Relaxed structures from a DFT study of interstitial O in a stack of amorphous HfO2 between TiN(001) electrodes with 5.2 more O per nm²

They can include metastable forms and reference structures, such as a clean host or a free molecule. Learned potentials proposed many of the starting structures, and made any amorphous part.

A periodic cell (Hf53N65O119Ti65), relaxed in r2SCAN:
302
Lattice="10.79 0 0 0 10.79 0 0.7237 -0.3621 28.615" pbc="T T T"
Ti 10.12 3.133 0.033
Ti 2.515 8.181 0.036
N 2.147 10.225 0.01
Ti 4.379 10.673 0.001
N 3.93 1.916 0.092
N 5.567 4.383 0.135
N 9.701 5.205 0.054
N 3.029 6.078 0.069
N 7.236 6.877 0.102
N 0.554 7.715 0.135
N 4.798 8.575 0.141
N 8.895 9.379 0.075
N 6.378 0.268 0.169
N 10.501 1.094 0.199
N 8.011 2.723 0.203
N 1.39 3.543 0.173
N 3.483 3.982 2.148
N 2.64 8.146 2.136
Ti 6.424 0.277 2.195
N 8.458 0.657 2.183
Ti 10.496 1.037 2.213
N 1.818 1.488 2.159
Ti 3.937 1.918 2.204
N 5.972 2.318 2.211
Ti 8.005 2.716 2.205
N 10.11 3.148 2.181
Ti 1.417 3.547 2.229
Ti 5.565 4.371 2.204
N 7.635 4.806 2.175
Ti 9.699 5.235 2.223
N 0.982 5.637 2.165
Ti 3.048 6.05 2.198
N 5.146 6.476 2.162
Ti 7.25 6.888 2.212
N 9.287 7.299 2.154
Ti 0.523 7.741 2.196
Ti 4.761 8.56 2.18
N 6.822 8.969 2.155
Ti 8.905 9.385 2.176
N 0.151 9.796 2.213
Ti 2.174 10.223 2.183
N 4.307 10.626 2.15
N 6.391 0.245 4.328
Ti 8.457 0.661 4.322
N 10.531 1.073 4.334
Ti 1.818 1.479 4.29
N 3.9 1.903 4.313
Ti 5.982 2.309 4.336
N 8.042 2.727 4.337
Ti 10.108 3.136 4.296
N 1.405 3.56 4.328
Ti 3.491 3.968 4.287
N 5.557 4.387 4.311
Ti 7.632 4.798 4.318
N 9.704 5.223 4.31
Ti 0.984 5.637 4.294
N 3.067 6.051 4.291
Ti 5.143 6.469 4.309
N 7.219 6.887 4.303
Ti 9.288 7.304 4.32
N 0.576 7.717 4.302
Ti 2.663 8.146 4.29
N 4.73 8.551 4.303
Ti 6.796 8.972 4.281
N 8.879 9.379 4.298
Ti 0.162 9.803 4.338
N 2.239 10.211 4.295
Ti 4.314 10.629 4.27
N 8.46 0.657 6.449
Ti 3.888 1.898 6.444
Ti 1.41 3.541 6.425
N 3.484 3.964 6.44
Ti 5.566 4.359 6.412
Ti 9.715 5.193 6.416
N 0.989 5.63 6.442
Ti 3.05 6.015 6.391
N 5.144 6.463 6.442
Ti 7.227 6.919 6.403
N 9.303 7.297 6.442
Ti 0.587 7.712 6.393
N 2.663 8.134 6.442
Ti 4.746 8.581 6.414
Ti 8.852 9.411 6.432
N 0.199 9.799 6.438
Ti 2.282 10.245 6.418
N 4.321 10.623 6.411
Ti 6.379 0.227 6.505
Ti 10.535 1.095 6.453
N 1.82 1.491 6.453
N 5.976 2.306 6.462
Ti 8.064 2.689 6.472
N 10.122 3.141 6.452
N 7.633 4.809 6.457
N 6.799 8.967 6.454
N 9.037 9.341 8.349
N 3.034 6.016 8.424
N 6.343 0.258 8.517
N 10.547 1.059 8.521
N 3.859 1.907 8.48
N 8.039 2.731 8.506
N 1.421 3.55 8.542
N 5.597 4.351 8.466
N 9.679 5.241 8.452
N 7.213 6.925 8.479
N 0.607 7.731 8.51
N 4.705 8.539 8.521
N 2.274 10.234 8.484
Ti 5.134 6.406 8.575
Ti 9.303 7.34 8.641
Ti 2.712 8.123 8.625
Ti 0.226 9.811 8.614
Ti 7.658 4.846 8.71
Ti 1.008 5.617 8.731
Ti 6.022 2.325 8.773
Ti 1.78 1.508 8.893
Ti 10.081 3.151 8.889
Ti 3.46 3.931 8.862
Ti 4.248 -0.054 9.031
Ti 6.706 8.902 8.993
Ti 8.453 0.5 9.138
O 7.805 9.833 10.215
O 4.929 5.983 10.355
O 5.856 2.434 10.535
O 0.731 5.821 10.489
O 9.371 7.407 10.532
O 2.702 7.967 10.491
O 0.292 9.777 10.488
O 10.059 3.546 10.556
O 3.687 3.687 10.632
O 7.637 4.916 10.58
O 4.148 0.299 10.723
O 8.866 1.175 10.731
O 1.747 1.429 10.747
O 6.158 8.248 10.786
Hf 0.696 7.847 11.266
Hf 5.78 4.328 11.378
Hf 9.609 5.307 11.611
Hf 4.409 7.518 11.651
Hf 7.907 8.626 11.871
Hf 3.602 1.996 12.048
Hf 0.815 0.161 12.144
O 7.315 10.556 12.521
Hf 8.369 1.489 12.632
O 7.151 3.044 12.643
O 5.493 6.052 12.74
O 10.864 6.605 12.703
O 9.738 9.044 12.694
O 1.577 9.122 12.657
O 8.287 6.559 12.81
O 2.922 6.768 12.908
O 2.265 3.454 13.049
O 4.71 3.627 13.038
O 4.467 8.969 13.04
O 10.384 1.429 13.136
O 2.396 0.831 13.203
O 9.893 4.158 13.161
O 4.835 1.164 13.651
O 6.971 8.369 13.741
Hf 3.267 5.12 13.97
Hf 0.556 3.269 14.142
Hf 9.698 7.548 14.109
Hf 6.017 10.153 14.071
Hf 2.773 8.585 14.272
Hf 6.648 6.364 14.397
Hf 6.13 2.905 14.519
O 7.388 1.21 14.575
O 7.355 4.517 14.774
O 1.512 4.932 15.023
O 0.746 7.802 14.999
Hf 3.223 0.927 15.239
O 4.873 5.157 15.238
O 4.309 9.854 15.3
O 1.813 10.109 15.282
O 3.155 6.971 15.515
O 9.209 8.943 15.522
O 1.621 2.111 15.61
O 8.536 6.536 15.55
O 10.018 0.689 15.915
O 4.655 2.396 15.947
O 10.058 3.349 15.855
O 6.771 9.958 16.038
O 6.135 7.316 16.177
Hf 10.946 9.585 16.331
Hf 8.631 4.587 16.432
O 7.278 2.773 16.535
Hf 8.118 0.778 16.576
Hf 1.308 6.48 16.566
Hf 7.841 8.238 17.035
Hf 4.523 6.362 17.08
Hf 11.078 2.039 17.171
O 10.424 5.541 17.23
O 3.475 0.422 17.253
Hf 5.017 9.813 17.34
O 0.587 8.056 17.563
Hf 5.582 2.729 17.75
O 3.987 8.212 17.717
O 8.933 9.897 17.789
O 0.729 0.11 17.889
O 5.687 4.734 17.896
O 2.687 5.778 17.907
O 6.394 0.784 17.961
O 9.275 1.701 18.168
O 8.118 6.689 18.274
O 8.321 4.335 18.404
O 6.461 8.863 18.516
O 1.718 2.278 18.607
Hf 2.621 0.467 19.098
Hf 9.884 5.965 19.138
O 4.457 1.991 19.305
O 10.6 3.953 19.414
O 4.887 6.461 19.396
Hf 10.052 10.484 19.422
O 4.501 10.218 19.481
Hf 6.814 5.462 19.623
O 6.728 2.826 19.735
Hf 8.807 2.857 19.884
O 9.677 8.305 19.865
Hf 6.244 0.619 20.045
Hf 2.898 6.079 20.025
O 0.9 6.509 20.02
O 1.321 9.912 19.989
O 2.939 4.088 20.295
Hf 5.223 8.341 20.251
O 8.278 0.646 20.361
O 10.554 1.512 20.471
Hf 1.189 3.008 20.529
O 7.116 7.274 20.601
O 8.642 5.074 20.665
O 3.027 7.986 20.787
O 2.593 1.449 20.933
Hf 4.489 2.997 21.103
Hf 0.78 8.312 21.065
O 5.642 4.667 21.343
O 6.389 9.716 21.313
O 10.15 9.88 21.525
Hf 8.478 8.459 21.617
O 5.486 1.35 21.815
O 8.891 2.872 21.986
O 0.621 4.265 22.069
O 9.849 7.118 22.148
O 2.964 5.908 22.174
O 5.191 7.418 22.165
Hf 9.569 0.944 22.352
O 3.782 9.977 22.381
Hf 9.428 4.995 22.663
Hf 2.714 0.814 22.895
O 3.362 2.877 22.866
O 8.219 10.235 22.947
O 0.69 1.381 23.012
O 1.374 8.345 23.014
Hf 3.439 7.853 23.059
Hf 5.711 -0.281 23.233
Hf 5.849 5.627 23.166
O 7.717 5.956 23.23
Hf 1.985 4.775 23.522
O 6.321 3.706 24.153
O 10.913 5.73 24.192
O 6.845 1.021 24.349
O 4.202 0.955 24.384
O 9.262 3.894 24.415
O 3.894 4.619 24.438
O 6.651 9.104 24.422
O 9.42 1.196 24.51
O 1.82 -0.084 24.564
O 2.414 6.676 24.642
O 4.979 6.809 24.592
O 9.696 8.842 24.632
O 4.147 9.112 24.618
O 1.21 3.331 24.84
Hf 11.244 7.718 24.791
Hf 4.711 2.83 24.975
Hf 8.319 10.164 25.087
Hf 11.37 1.424 25.21
Hf 7.836 2.605 25.157
Hf 10.48 4.585 25.946
Hf 5.641 8.256 25.953
Hf 3.037 9.987 26.037
Hf 3.694 5.816 26.096
O 6.15 2.482 26.45
O 1.285 8.873 26.36
O 10.193 6.66 26.554
O 10.256 -0.149 26.7
O 8.071 1.036 26.717
O 2.3 1.058 26.721
O 4.028 3.776 26.728
O 8.464 4.169 26.715
O 1.704 5.247 26.734
O 7.551 8.819 26.715
O 10.666 2.668 26.8
O 5.729 6.247 26.788
O 3.632 7.851 26.788
O 5.015 10.147 26.77
Ti 11.392 9.578 28.006
Ti 6.721 1.919 28.113
Ti 9.146 0.423 28.188
Ti 10.039 6.877 28.359
Ti 8.314 4.413 28.497
Ti 7.58 8.615 28.539
Ti 2.494 1.152 28.558
Ti 4.215 3.577 28.555
Ti 1.708 5.242 28.564
Ti 5.921 6.118 28.58

A periodic cell (Hf53N65O119Ti65), relaxed in r2SCAN:
302
Lattice="10.79 0 0 0 10.79 0 0.7237 -0.3621 28.615" pbc="T T T"
Ti 10.065 3.108 0.034
Ti 2.471 8.145 0.045
N 2.086 10.193 0.007
Ti 4.328 10.65 0.012
N 3.879 1.891 0.106
N 9.667 5.188 0.064
N 2.989 6.05 0.085
N 7.192 6.857 0.103
N 0.502 7.695 0.145
N 4.75 8.555 0.133
N 8.844 9.347 0.105
N 6.332 0.235 0.183
N 10.45 1.064 0.208
N 7.973 2.702 0.209
N 1.344 3.521 0.177
N 5.529 4.377 0.154
N 2.585 8.122 2.141
N 4.251 10.601 2.15
Ti 6.37 0.248 2.207
N 8.406 0.631 2.201
Ti 10.442 1.011 2.226
N 1.763 1.462 2.163
Ti 3.881 1.888 2.2
N 5.923 2.291 2.195
Ti 7.966 2.693 2.216
N 10.06 3.124 2.183
Ti 1.359 3.519 2.234
N 3.433 3.956 2.151
Ti 5.521 4.351 2.203
N 7.59 4.785 2.172
Ti 9.651 5.216 2.232
N 0.931 5.616 2.171
Ti 2.996 6.031 2.201
N 5.096 6.453 2.158
Ti 7.203 6.864 2.212
N 9.236 7.277 2.171
Ti 0.469 7.723 2.205
Ti 4.708 8.536 2.173
N 6.767 8.943 2.162
Ti 8.847 9.358 2.202
N 0.095 9.771 2.231
Ti 2.118 10.196 2.19
N 6.33 0.219 4.338
N 10.476 1.049 4.339
Ti 1.764 1.454 4.292
N 3.842 1.877 4.316
Ti 5.925 2.28 4.332
N 7.989 2.702 4.334
Ti 10.055 3.114 4.303
N 1.349 3.538 4.331
Ti 3.437 3.94 4.282
N 5.504 4.357 4.302
Ti 7.577 4.776 4.312
N 9.65 5.204 4.316
Ti 0.93 5.62 4.3
N 3.009 6.025 4.284
Ti 5.085 6.435 4.292
N 7.165 6.863 4.298
Ti 9.236 7.291 4.334
N 0.515 7.698 4.319
Ti 2.598 8.124 4.288
N 4.67 8.522 4.285
Ti 6.742 8.949 4.291
N 8.818 9.357 4.333
N 2.178 10.188 4.312
Ti 4.249 10.607 4.261
Ti 8.399 0.63 4.356
Ti 10.888 9.779 4.366
Ti 10.503 1.069 6.442
Ti 8.01 2.688 6.447
Ti 1.348 3.519 6.42
N 3.425 3.939 6.427
Ti 5.512 4.316 6.39
N 7.582 4.778 6.443
Ti 9.661 5.187 6.418
N 0.924 5.613 6.445
Ti 2.978 5.978 6.365
N 5.087 6.402 6.381
Ti 7.18 6.879 6.403
Ti 0.503 7.712 6.423
N 2.588 8.106 6.428
Ti 4.696 8.533 6.39
N 6.727 8.941 6.443
N 4.258 10.591 6.395
Ti 6.274 0.2 6.511
N 8.397 0.634 6.489
N 1.768 1.471 6.45
Ti 3.826 1.878 6.481
N 5.918 2.274 6.458
N 10.067 3.127 6.45
N 9.235 7.296 6.486
Ti 8.756 9.372 6.464
N 10.905 9.78 6.495
Ti 2.242 10.231 6.457
N 4.647 8.307 8.341
N 2.973 5.981 8.411
N 7.149 6.85 8.426
N 10.494 1.065 8.501
N 3.807 1.949 8.482
N 7.993 2.726 8.489
N 5.543 4.327 8.46
N 9.626 5.228 8.476
Ti 5.079 6.33 8.501
N 0.542 7.733 8.52
N 2.241 10.234 8.53
N 6.284 0.226 8.559
N 1.352 3.549 8.554
Ti 2.631 8.036 8.589
N 8.783 9.364 8.556
Ti 7.635 4.836 8.709
Ti 0.932 5.597 8.729
Ti 9.181 7.382 8.71
Ti 10.956 9.807 8.684
Ti 8.445 0.619 8.809
Ti 5.97 2.321 8.802
Ti 10.024 3.15 8.909
Ti 3.407 3.92 8.863
Ti 1.663 1.529 8.954
Ti 6.399 8.938 9.059
Ti 4.131 -0.008 9.304
O 4.948 6.095 10.336
O 5.031 9.517 10.346
O 2.719 7.963 10.447
O 8.616 0.815 10.544
O 5.861 2.493 10.545
O 0.716 5.775 10.501
O 0.282 9.756 10.531
O 9.887 3.443 10.607
O 3.689 3.779 10.638
O 7.638 4.958 10.577
O 9.453 7.397 10.595
O 1.374 1.533 10.732
O 6.714 8.047 10.703
O 3.725 0.728 10.836
Hf 0.789 7.847 11.331
Hf 5.783 4.452 11.363
Hf 4.566 7.755 11.503
Hf 9.671 5.283 11.632
Hf 8.085 8.513 12.021
Hf 0.785 0.2 12.176
Hf 3.549 2.236 12.176
Hf 8.289 1.446 12.432
O 7.313 10.431 12.374
O 7.187 3.081 12.607
O 1.731 9.22 12.636
O 5.622 6.176 12.695
O 10.983 6.581 12.742
O 3.065 6.926 12.838
O 9.917 9.002 12.757
O 8.409 6.555 12.873
O 10.198 1.363 13.032
O 2.29 3.731 12.999
O 4.77 3.758 13.075
O 4.623 9.02 13.063
O 10.022 4.186 13.201
O 2.208 1.165 13.292
O 4.8 1.234 13.652
O 7.113 8.383 13.819
Hf 3.336 5.304 13.962
Hf 6.103 10.175 14.059
Hf 0.69 3.317 14.18
Hf 9.851 7.491 14.199
Hf 2.897 8.646 14.244
O 7.411 1.168 14.448
Hf 6.703 6.38 14.413
Hf 6.22 2.918 14.483
O 7.426 4.536 14.761
O 1.584 5.007 15.046
O 0.881 7.858 15.002
O 4.965 5.269 15.222
O 1.905 10.178 15.24
Hf 3.288 0.994 15.265
O 4.404 9.913 15.292
O 3.243 7.019 15.486
O 9.319 8.936 15.541
O 8.611 6.536 15.585
O 1.732 2.218 15.706
O 10.112 0.741 15.895
O 4.747 2.463 15.941
O 10.168 3.395 15.871
O 6.869 9.981 16.029
O 6.222 7.37 16.195
Hf 11.048 9.642 16.308
Hf 8.714 4.593 16.415
Hf 8.212 0.783 16.537
O 7.379 2.758 16.463
Hf 1.406 6.539 16.597
Hf 4.616 6.409 17.076
Hf 7.927 8.253 17.062
O 3.558 0.453 17.241
Hf 11.15 2.095 17.228
O 10.511 5.601 17.23
Hf 5.107 9.844 17.328
O 0.707 8.137 17.555
Hf 5.689 2.77 17.729
O 4.049 8.255 17.697
O 8.998 9.936 17.776
O 0.787 0.139 17.884
O 6.472 0.814 17.935
O 5.801 4.78 17.862
O 2.783 5.818 17.891
O 9.331 1.708 18.163
O 8.191 6.7 18.306
O 8.428 4.342 18.381
O 6.533 8.885 18.515
O 1.78 2.263 18.661
Hf 2.655 0.438 19.067
Hf 9.961 5.924 19.146
O 4.538 2.044 19.265
O 10.699 3.931 19.423
O 4.956 6.489 19.387
Hf 10.092 10.5 19.432
O 4.567 10.249 19.461
Hf 6.886 5.486 19.611
O 6.82 2.871 19.684
Hf 8.89 2.87 19.884
O 9.708 8.352 19.877
Hf 6.295 0.671 20.009
Hf 2.956 6.111 20.011
O 0.958 6.543 19.99
O 1.329 9.913 19.987
O 2.973 4.116 20.173
Hf 5.276 8.371 20.26
O 8.326 0.68 20.364
O 10.604 1.519 20.488
Hf 1.292 2.971 20.623
O 7.17 7.298 20.609
O 8.691 5.073 20.659
O 3.082 8.021 20.784
O 2.67 1.354 20.887
Hf 4.488 3.047 21.047
Hf 0.809 8.319 21.07
O 5.678 4.673 21.345
O 6.441 9.768 21.28
Hf 8.518 8.459 21.638
O 10.167 9.895 21.573
O 5.538 1.438 21.772
O 8.924 2.885 21.99
O 0.604 4.319 22.04
O 3.002 5.916 22.146
O 9.917 7.129 22.134
O 5.24 7.428 22.162
Hf 9.584 0.962 22.363
O 3.883 9.992 22.409
O 3.064 2.994 22.592
Hf 9.453 4.989 22.672
Hf 2.738 0.812 22.876
O 0.713 1.41 22.997
O 1.419 8.367 23.02
O 8.166 10.295 22.966
Hf 3.487 7.856 23.066
Hf 5.812 -0.174 23.166
Hf 5.893 5.627 23.172
O 7.757 6.009 23.21
Hf 2.026 4.734 23.468
O 4.237 1.133 24.234
O 6.428 3.771 24.236
O 10.903 5.729 24.193
O 6.838 1.12 24.39
O 9.307 3.876 24.418
O 3.957 4.526 24.404
O 9.452 1.173 24.53
O 6.579 9.189 24.452
O 1.859 -0.056 24.561
O 2.418 6.611 24.613
O 4.968 6.807 24.571
O 9.649 8.808 24.585
Hf 11.229 7.706 24.739
O 4.035 9.082 24.677
O 1.232 3.349 24.847
Hf 4.873 2.828 25.085
Hf 8.316 10.155 25.117
Hf 11.409 1.459 25.202
Hf 7.927 2.616 25.231
Hf 10.502 4.602 25.954
Hf 5.585 8.264 25.952
Hf 3.674 5.773 26.068
Hf 2.952 9.923 26.094
O 1.223 8.821 26.348
O 6.231 2.516 26.547
O 10.169 6.655 26.559
O 10.212 -0.233 26.725
O 2.25 1.036 26.733
O 8.07 0.977 26.735
O 4.022 3.76 26.747
O 8.479 4.196 26.722
O 1.69 5.234 26.745
O 7.513 8.793 26.716
O 10.63 2.654 26.788
O 5.685 6.231 26.781
O 3.585 7.795 26.803
O 4.943 10.141 26.777
Ti 11.342 9.532 28.025
Ti 9.12 0.368 28.209
Ti 6.722 1.887 28.21
Ti 10 6.859 28.359
Ti 8.278 4.411 28.506
Ti 7.528 8.589 28.541
Ti 2.437 1.128 28.573
Ti 4.175 3.553 28.583
Ti 1.671 5.216 28.579
Ti 5.873 6.093 28.577

A periodic cell (Hf53N65O119Ti65), relaxed in r2SCAN:
302
Lattice="10.79 0 0 0 10.79 0 0.7237 -0.3621 28.615" pbc="T T T"
Ti 10.11 3.135 0.03
N 9.691 5.21 0.046
Ti 2.512 8.185 0.037
N 3.915 1.92 0.088
N 5.556 4.383 0.123
N 3.019 6.08 0.053
N 7.226 6.883 0.092
N 0.538 7.722 0.13
N 4.791 8.581 0.119
N 8.886 9.381 0.082
N 6.37 0.272 0.167
N 10.491 1.098 0.2
N 8.004 2.725 0.198
N 1.379 3.549 0.169
N 3.47 3.988 2.143
N 5.133 6.48 2.144
N 2.625 8.152 2.123
N 6.808 8.974 2.15
N 4.291 10.632 2.136
Ti 6.41 0.287 2.196
N 8.447 0.661 2.188
Ti 10.481 1.044 2.214
N 1.804 1.494 2.158
Ti 3.924 1.917 2.19
N 5.959 2.322 2.199
Ti 7.996 2.722 2.202
N 10.1 3.154 2.176
Ti 1.403 3.554 2.224
Ti 5.555 4.368 2.19
N 7.624 4.811 2.159
Ti 9.688 5.243 2.22
N 0.97 5.646 2.159
Ti 3.033 6.066 2.18
Ti 7.239 6.888 2.201
N 9.274 7.305 2.154
Ti 0.515 7.749 2.186
Ti 4.745 8.569 2.156
Ti 8.893 9.392 2.185
N 0.136 9.802 2.215
Ti 2.158 10.222 2.171
Ti 2.641 8.153 4.244
Ti 4.288 10.636 4.248
N 6.372 0.251 4.323
Ti 8.444 0.662 4.34
N 10.52 1.081 4.33
Ti 1.811 1.491 4.29
N 3.882 1.909 4.311
Ti 5.952 2.315 4.325
N 8.03 2.734 4.319
Ti 10.111 3.146 4.294
N 1.394 3.573 4.328
Ti 3.468 3.975 4.28
N 5.541 4.391 4.291
Ti 7.618 4.81 4.299
N 9.697 5.234 4.301
Ti 0.981 5.651 4.287
N 3.049 6.062 4.287
Ti 5.118 6.469 4.278
N 7.207 6.891 4.276
Ti 9.285 7.321 4.321
N 0.564 7.729 4.316
N 4.711 8.554 4.271
Ti 6.787 8.972 4.288
N 8.863 9.387 4.303
Ti 0.145 9.81 4.349
N 2.219 10.216 4.296
Ti 10.54 1.114 6.434
Ti 8.049 2.72 6.424
N 10.117 3.158 6.438
Ti 1.405 3.579 6.429
N 3.469 3.97 6.429
Ti 5.535 4.348 6.383
N 7.623 4.809 6.43
Ti 9.713 5.213 6.401
Ti 3.031 6.055 6.415
N 5.133 6.448 6.378
Ti 7.217 6.889 6.353
Ti 0.59 7.731 6.446
N 2.639 8.149 6.443
Ti 4.694 8.578 6.396
N 6.783 8.969 6.427
Ti 8.836 9.412 6.411
N 4.294 10.624 6.371
Ti 6.317 0.248 6.455
N 8.438 0.666 6.468
N 1.808 1.506 6.458
Ti 3.867 1.887 6.472
N 5.954 2.309 6.454
N 0.979 5.652 6.458
N 9.285 7.32 6.455
N 10.94 9.807 6.476
Ti 2.266 10.223 6.458
N 4.769 8.409 8.329
N 5.567 4.39 8.443
N 9.662 5.245 8.437
N 3.067 6.007 8.409
N 7.216 6.874 8.409
N 10.55 1.103 8.515
N 3.854 1.931 8.502
N 8.044 2.751 8.459
Ti 5.145 6.404 8.508
N 0.565 7.758 8.524
N 8.83 9.393 8.505
N 2.23 10.257 8.463
N 6.312 0.236 8.575
N 1.419 3.585 8.557
Ti 9.226 7.343 8.642
Ti 7.669 4.85 8.667
Ti 6.736 8.914 8.722
Ti 10.925 9.825 8.652
Ti 8.45 0.66 8.818
Ti 1.779 1.522 8.844
Ti 6.021 2.366 8.769
Ti 0.987 5.667 8.781
Ti 10.079 3.164 8.877
Ti 3.457 3.96 8.855
Ti 2.787 8.274 8.889
Ti 4.335 -0.022 9.344
O 3.726 9.242 10.315
O 5.075 6.25 10.37
O 8.588 0.798 10.55
O 6.031 2.657 10.482
O 0.481 5.691 10.501
O 2.381 7.4 10.529
O 6.501 8.623 10.495
O 0.271 9.768 10.509
O 9.896 3.374 10.58
O 7.632 4.963 10.56
O 9.276 7.386 10.553
O 1.846 1.433 10.704
O 3.771 3.838 10.653
O 4.445 0.746 10.893
Hf 0.525 7.791 11.321
Hf 5.762 4.502 11.354
Hf 4.181 7.648 11.595
Hf 9.538 5.173 11.653
Hf 7.89 8.434 11.952
Hf 0.945 0.177 12.091
Hf 3.647 2.141 12.141
O 7.288 10.39 12.427
Hf 8.363 1.337 12.482
O 1.591 9.106 12.635
O 7.262 2.958 12.656
O 9.701 8.893 12.685
O 5.399 6.127 12.787
O 8.233 6.476 12.847
O 10.819 6.51 12.757
O 10.334 1.273 12.956
O 2.903 6.848 12.985
O 4.489 8.994 13.05
O 2.313 3.578 13.074
O 4.814 3.673 13.072
O 2.431 0.929 13.237
O 9.933 4.071 13.205
O 4.883 1.18 13.711
O 6.975 8.309 13.794
Hf 3.343 5.197 13.987
Hf 6.037 10.124 14.065
Hf 0.65 3.364 14.227
Hf 9.699 7.476 14.179
Hf 2.78 8.619 14.3
O 7.462 1.076 14.496
Hf 6.259 2.797 14.482
Hf 6.576 6.34 14.458
O 7.328 4.511 14.796
O 0.748 7.821 15.01
O 1.562 4.994 15.059
Hf 3.274 0.954 15.269
O 4.864 5.26 15.309
O 4.334 9.858 15.319
O 1.829 10.152 15.276
O 9.218 8.932 15.526
O 1.664 2.145 15.64
O 8.505 6.518 15.589
O 3.163 7.066 15.597
O 10.06 0.718 15.896
O 4.707 2.431 15.947
O 10.12 3.396 15.903
O 6.793 9.94 16.047
O 6.134 7.351 16.238
Hf 10.962 9.614 16.315
Hf 8.636 4.578 16.445
O 7.335 2.707 16.474
Hf 8.163 0.733 16.554
Hf 1.336 6.534 16.618
Hf 4.538 6.383 17.148
Hf 7.859 8.227 17.067
Hf 11.103 2.055 17.204
O 10.423 5.608 17.241
O 3.516 0.431 17.263
Hf 5.056 9.82 17.355
O 0.661 8.13 17.576
Hf 5.626 2.723 17.741
O 4.037 8.232 17.844
O 8.977 9.895 17.772
O 0.757 0.122 17.887
O 5.731 4.73 17.894
O 2.7 5.783 17.937
O 6.423 0.777 17.958
O 9.298 1.678 18.168
O 8.117 6.666 18.299
O 8.334 4.302 18.398
O 6.512 8.89 18.548
O 1.748 2.28 18.624
Hf 2.645 0.467 19.105
Hf 9.889 5.949 19.162
O 4.479 2.011 19.288
O 10.622 3.936 19.399
O 4.899 6.428 19.421
Hf 10.082 10.479 19.42
O 4.526 10.239 19.497
Hf 6.823 5.44 19.641
O 6.757 2.811 19.74
Hf 8.828 2.836 19.887
O 9.687 8.309 19.851
Hf 6.27 0.61 20.048
O 0.905 6.506 20.018
O 1.339 9.916 19.993
Hf 2.903 6.071 20.053
Hf 5.225 8.336 20.238
O 2.947 4.081 20.314
O 8.302 0.625 20.361
O 10.574 1.503 20.472
Hf 1.203 3 20.548
O 7.122 7.259 20.609
O 8.651 5.045 20.667
O 3.028 7.984 20.793
O 2.62 1.448 20.936
Hf 4.499 2.982 21.104
Hf 0.79 8.312 21.066
O 6.396 9.701 21.317
O 5.651 4.65 21.351
O 10.169 9.871 21.525
Hf 8.481 8.462 21.605
O 5.501 1.34 21.812
O 8.903 2.854 21.986
O 0.623 4.269 22.068
O 9.842 7.105 22.128
O 2.965 5.906 22.183
O 5.188 7.409 22.157
Hf 9.582 0.932 22.355
O 3.786 9.973 22.379
Hf 9.427 4.989 22.67
Hf 2.722 0.808 22.902
O 3.374 2.869 22.874
O 8.23 10.226 22.942
O 0.702 1.389 23.006
O 1.374 8.337 23.014
Hf 3.444 7.855 23.063
Hf 5.714 -0.292 23.234
Hf 5.845 5.624 23.17
O 7.716 5.942 23.235
Hf 1.98 4.779 23.532
O 6.317 3.697 24.151
O 10.907 5.729 24.192
O 6.855 1.008 24.346
O 4.208 0.95 24.385
O 9.265 3.884 24.415
O 3.894 4.625 24.436
O 6.654 9.096 24.419
O 9.428 1.188 24.507
O 1.818 -0.088 24.562
O 2.409 6.676 24.643
O 4.972 6.815 24.586
O 9.697 8.838 24.625
O 4.149 9.117 24.616
O 1.212 3.332 24.84
Hf 11.243 7.717 24.798
Hf 4.701 2.832 24.97
Hf 8.322 10.16 25.084
Hf 11.373 1.426 25.211
Hf 7.832 2.597 25.154
Hf 10.472 4.585 25.949
Hf 5.636 8.259 25.954
Hf 3.034 9.987 26.04
Hf 3.69 5.822 26.098
O 6.143 2.475 26.443
O 1.278 8.874 26.361
O 10.182 6.663 26.549
O 10.249 -0.155 26.702
O 8.069 1.037 26.713
O 2.291 1.061 26.715
O 4.018 3.775 26.722
O 8.457 4.17 26.709
O 1.694 5.25 26.728
O 7.553 8.825 26.712
O 10.66 2.668 26.796
O 5.723 6.248 26.778
O 3.625 7.856 26.778
O 5.012 10.154 26.763
Ti 11.389 9.575 28.01
Ti 6.715 1.921 28.109
Ti 9.14 0.423 28.186
Ti 10.028 6.884 28.354
Ti 4.201 3.582 28.548
Ti 8.306 4.415 28.492
Ti 7.572 8.62 28.533
Ti 2.483 1.154 28.554
Ti 1.694 5.248 28.558
Ti 5.916 6.119 28.573
N 2.857 9.869 28.612
Ti 5.096 10.313 28.611
